Relaxed structures from a DFT study of NHN adsorbed on Rh(111)

They can include metastable forms and reference structures, such as a clean host or a free molecule. Learned potentials proposed many of the starting structures, and made any amorphous part.

A slab (HN2Rh64), relaxed in rev-vdW-DF2 with the first 32 atoms held:
67
Lattice="10.7803 0 0 -5.3901 9.336 0 0 0 22.5" pbc="T T F"
Rh 0 1.556 6
Rh 2.695 1.556 6
Rh 5.39 1.556 6
Rh 8.085 1.556 6
Rh -1.347 3.89 6
Rh 1.347 3.89 6
Rh 4.043 3.89 6
Rh 6.738 3.89 6
Rh -2.695 6.224 6
Rh 0 6.224 6
Rh 2.695 6.224 6
Rh 5.39 6.224 6
Rh -4.043 8.558 6
Rh -1.348 8.558 6
Rh 1.348 8.558 6
Rh 4.043 8.558 6
Rh 1.347 0.778 8.2
Rh 4.043 0.778 8.2
Rh 6.738 0.778 8.2
Rh 9.433 0.778 8.2
Rh 0 3.112 8.2
Rh 2.695 3.112 8.2
Rh 5.39 3.112 8.2
Rh 8.085 3.112 8.2
Rh -1.347 5.446 8.2
Rh 1.347 5.446 8.2
Rh 4.043 5.446 8.2
Rh 6.738 5.446 8.2
Rh -2.695 7.78 8.2
Rh 0 7.78 8.2
Rh 2.695 7.78 8.2
Rh 5.39 7.78 8.2
Rh 0.003 0.002 10.367
Rh 2.689 0.004 10.359
Rh 5.376 0.001 10.37
Rh 8.078 0.003 10.367
Rh -1.35 2.336 10.358
Rh 1.344 2.33 10.366
Rh 4.035 2.327 10.374
Rh 6.728 2.334 10.36
Rh -2.699 4.674 10.361
Rh -0.007 4.672 10.369
Rh 2.689 4.668 10.365
Rh 5.381 4.671 10.363
Rh -4.041 7.01 10.372
Rh -1.356 7.01 10.367
Rh 1.34 7.006 10.363
Rh 4.037 7.004 10.363
Rh -0.05 1.584 12.525
Rh 5.42 1.58 12.524
Rh 8.075 1.559 12.527
Rh -1.357 3.896 12.529
Rh 1.343 3.895 12.534
Rh 4.03 3.898 12.532
Rh 6.728 3.894 12.525
Rh -2.703 6.186 12.524
Rh -0.006 6.23 12.536
Rh 2.685 6.229 12.53
Rh 5.377 6.227 12.53
Rh 1.341 8.559 12.534
Rh 4.034 8.557 12.53
Rh 2.682 1.591 12.621
Rh -4.085 8.549 12.606
Rh -1.329 8.546 12.627
N 2.753 0.032 13.889
N -2.704 9.256 15.13
H 2.115 0.668 15.567

A slab (HN2Rh64), relaxed in rev-vdW-DF2 with the first 32 atoms held:
67
Lattice="10.7803 0 0 -5.3901 9.336 0 0 0 22.5" pbc="T T F"
Rh 0 1.556 6
Rh 2.695 1.556 6
Rh 5.39 1.556 6
Rh 8.085 1.556 6
Rh -1.347 3.89 6
Rh 1.347 3.89 6
Rh 4.043 3.89 6
Rh 6.738 3.89 6
Rh -2.695 6.224 6
Rh 0 6.224 6
Rh 2.695 6.224 6
Rh 5.39 6.224 6
Rh -4.043 8.558 6
Rh -1.348 8.558 6
Rh 1.348 8.558 6
Rh 4.043 8.558 6
Rh 1.347 0.778 8.2
Rh 4.043 0.778 8.2
Rh 6.738 0.778 8.2
Rh 9.433 0.778 8.2
Rh 0 3.112 8.2
Rh 2.695 3.112 8.2
Rh 5.39 3.112 8.2
Rh 8.085 3.112 8.2
Rh -1.347 5.446 8.2
Rh 1.347 5.446 8.2
Rh 4.043 5.446 8.2
Rh 6.738 5.446 8.2
Rh -2.695 7.78 8.2
Rh 0 7.78 8.2
Rh 2.695 7.78 8.2
Rh 5.39 7.78 8.2
Rh 10.768 0.005 10.361
Rh 1.336 2.342 10.361
Rh 4.039 2.331 10.363
Rh 6.733 2.331 10.366
Rh 9.426 2.337 10.366
Rh -2.696 4.672 10.365
Rh -0.003 4.689 10.391
Rh 2.685 4.673 10.361
Rh 5.386 4.669 10.361
Rh -4.042 7.005 10.362
Rh -1.335 7 10.377
Rh 1.345 7.011 10.374
Rh 4.034 7.007 10.36
Rh -2.691 9.333 10.358
Rh 0.01 9.328 10.377
Rh 2.679 9.329 10.384
Rh -0.011 1.558 12.528
Rh 2.679 1.565 12.527
Rh 5.372 1.579 12.536
Rh 8.068 1.559 12.534
Rh -1.365 3.884 12.534
Rh 1.345 3.878 12.53
Rh 4.036 3.89 12.526
Rh 6.729 3.895 12.529
Rh -2.723 6.225 12.532
Rh 2.728 6.204 12.512
Rh 5.388 6.23 12.526
Rh -4.059 8.566 12.525
Rh -1.402 8.589 12.514
Rh 4.049 8.56 12.529
Rh -0.023 6.213 12.648
Rh 1.333 8.569 12.719
N 0.386 6.873 14.496
N 1.015 7.946 14.52
H 0.166 6.425 15.403

A slab (HN2Rh64), relaxed in rev-vdW-DF2 with the first 32 atoms held:
67
Lattice="10.7803 0 0 -5.3901 9.336 0 0 0 22.5" pbc="T T F"
Rh 0 1.556 6
Rh 2.695 1.556 6
Rh 5.39 1.556 6
Rh 8.085 1.556 6
Rh -1.347 3.89 6
Rh 1.347 3.89 6
Rh 4.043 3.89 6
Rh 6.738 3.89 6
Rh -2.695 6.224 6
Rh 0 6.224 6
Rh 2.695 6.224 6
Rh 5.39 6.224 6
Rh -4.043 8.558 6
Rh -1.348 8.558 6
Rh 1.348 8.558 6
Rh 4.043 8.558 6
Rh 1.347 0.778 8.2
Rh 4.043 0.778 8.2
Rh 6.738 0.778 8.2
Rh 9.433 0.778 8.2
Rh 0 3.112 8.2
Rh 2.695 3.112 8.2
Rh 5.39 3.112 8.2
Rh 8.085 3.112 8.2
Rh -1.347 5.446 8.2
Rh 1.347 5.446 8.2
Rh 4.043 5.446 8.2
Rh 6.738 5.446 8.2
Rh -2.695 7.78 8.2
Rh 0 7.78 8.2
Rh 2.695 7.78 8.2
Rh 5.39 7.78 8.2
Rh 2.697 0.004 10.367
Rh 5.379 0.006 10.356
Rh 10.775 0.002 10.367
Rh 1.351 2.332 10.357
Rh 4.039 2.33 10.367
Rh 6.724 2.324 10.38
Rh 9.424 2.336 10.356
Rh -0.006 4.676 10.359
Rh 2.691 4.671 10.367
Rh 5.387 4.668 10.363
Rh 8.078 4.672 10.365
Rh -4.044 7.004 10.362
Rh -1.346 7.017 10.379
Rh 1.347 7.014 10.38
Rh 4.039 7.004 10.362
Rh 2.684 9.33 10.379
Rh -0.009 1.561 12.527
Rh 2.644 1.584 12.523
Rh 8.116 1.577 12.521
Rh -1.355 3.892 12.525
Rh 1.337 3.894 12.526
Rh 4.039 3.895 12.537
Rh 6.732 3.903 12.534
Rh -2.709 6.224 12.533
Rh -0.003 6.187 12.523
Rh 2.706 6.204 12.531
Rh 5.387 6.227 12.528
Rh -4.043 8.556 12.535
Rh 4.06 8.56 12.532
Rh 5.386 1.619 12.621
Rh -1.396 8.536 12.628
Rh 1.402 8.523 12.623
N 5.316 0.052 13.828
N 0.727 8.854 14.697
H 6.688 0.246 15.167

A slab (HN2Rh64), relaxed in rev-vdW-DF2 with the first 32 atoms held:
67
Lattice="10.7803 0 0 -5.3901 9.336 0 0 0 22.5" pbc="T T F"
Rh 0 1.556 6
Rh 2.695 1.556 6
Rh 5.39 1.556 6
Rh 8.085 1.556 6
Rh -1.347 3.89 6
Rh 1.347 3.89 6
Rh 4.043 3.89 6
Rh 6.738 3.89 6
Rh -2.695 6.224 6
Rh 0 6.224 6
Rh 2.695 6.224 6
Rh 5.39 6.224 6
Rh -4.043 8.558 6
Rh -1.348 8.558 6
Rh 1.348 8.558 6
Rh 4.043 8.558 6
Rh 1.347 0.778 8.2
Rh 4.043 0.778 8.2
Rh 6.738 0.778 8.2
Rh 9.433 0.778 8.2
Rh 0 3.112 8.2
Rh 2.695 3.112 8.2
Rh 5.39 3.112 8.2
Rh 8.085 3.112 8.2
Rh -1.347 5.446 8.2
Rh 1.347 5.446 8.2
Rh 4.043 5.446 8.2
Rh 6.738 5.446 8.2
Rh -2.695 7.78 8.2
Rh 0 7.78 8.2
Rh 2.695 7.78 8.2
Rh 5.39 7.78 8.2
Rh 0 0 10.361
Rh 2.693 0.002 10.361
Rh 5.393 0.007 10.357
Rh 8.085 0.004 10.367
Rh 1.348 2.334 10.361
Rh 4.042 2.344 10.374
Rh 6.736 2.347 10.372
Rh 9.427 2.337 10.361
Rh -0.001 4.666 10.366
Rh 2.708 4.665 10.379
Rh 5.386 4.675 10.359
Rh 8.067 4.657 10.386
Rh -1.353 6.997 10.361
Rh 1.358 6.996 10.357
Rh 4.048 6.997 10.372
Rh 6.734 6.999 10.369
Rh 2.676 1.541 12.532
Rh 5.386 1.505 12.511
Rh -0.009 1.56 12.532
Rh 8.089 1.557 12.533
Rh -1.331 3.886 12.535
Rh 1.34 3.888 12.532
Rh 0.006 6.229 12.525
Rh 2.671 6.24 12.529
Rh -2.647 6.255 12.52
Rh -4.045 8.582 12.529
Rh -1.344 8.56 12.521
Rh 1.35 8.556 12.527
Rh 4.045 8.56 12.532
Rh 3.99 3.881 12.605
Rh 5.382 6.265 12.63
Rh 6.763 3.901 12.666
N 5.23 4.054 14.185
N 5.948 5.161 14.165
H 5.301 3.49 15.046

A slab (HN2Rh64), relaxed in rev-vdW-DF2 with the first 32 atoms held:
67
Lattice="10.7803 0 0 -5.3901 9.336 0 0 0 22.5" pbc="T T F"
Rh 0 1.556 6
Rh 2.695 1.556 6
Rh 5.39 1.556 6
Rh 8.085 1.556 6
Rh -1.347 3.89 6
Rh 1.347 3.89 6
Rh 4.043 3.89 6
Rh 6.738 3.89 6
Rh -2.695 6.224 6
Rh 0 6.224 6
Rh 2.695 6.224 6
Rh 5.39 6.224 6
Rh -4.043 8.558 6
Rh -1.348 8.558 6
Rh 1.348 8.558 6
Rh 4.043 8.558 6
Rh 1.347 0.778 8.2
Rh 4.043 0.778 8.2
Rh 6.738 0.778 8.2
Rh 9.433 0.778 8.2
Rh 0 3.112 8.2
Rh 2.695 3.112 8.2
Rh 5.39 3.112 8.2
Rh 8.085 3.112 8.2
Rh -1.347 5.446 8.2
Rh 1.347 5.446 8.2
Rh 4.043 5.446 8.2
Rh 6.738 5.446 8.2
Rh -2.695 7.78 8.2
Rh 0 7.78 8.2
Rh 2.695 7.78 8.2
Rh 5.39 7.78 8.2
Rh 0.001 0.019 10.383
Rh 2.69 0.015 10.372
Rh 5.384 0.009 10.361
Rh 8.081 0.01 10.364
Rh -1.344 2.338 10.372
Rh 1.346 2.338 10.359
Rh 4.033 2.339 10.366
Rh 6.731 2.342 10.366
Rh -2.69 4.673 10.354
Rh 0.004 4.668 10.372
Rh 2.671 4.664 10.394
Rh 5.375 4.675 10.361
Rh -4.047 7.02 10.358
Rh -1.35 7.01 10.367
Rh 1.343 7.006 10.365
Rh 4.033 7.012 10.364
Rh 5.402 1.56 12.532
Rh 8.052 1.562 12.532
Rh -1.406 3.929 12.514
Rh 4.089 3.924 12.521
Rh 6.733 3.908 12.522
Rh -2.702 6.242 12.527
Rh -0.001 6.24 12.532
Rh 5.391 6.24 12.524
Rh 2.69 6.255 12.531
Rh -4.046 8.546 12.527
Rh -1.353 8.571 12.534
Rh 1.342 8.563 12.529
Rh 4.035 8.566 12.533
Rh -0.044 1.534 12.595
Rh 2.724 1.54 12.634
Rh 1.368 3.914 12.671
N 0.717 2.51 14.189
N 2.035 2.58 14.169
H 0.264 2.85 15.05
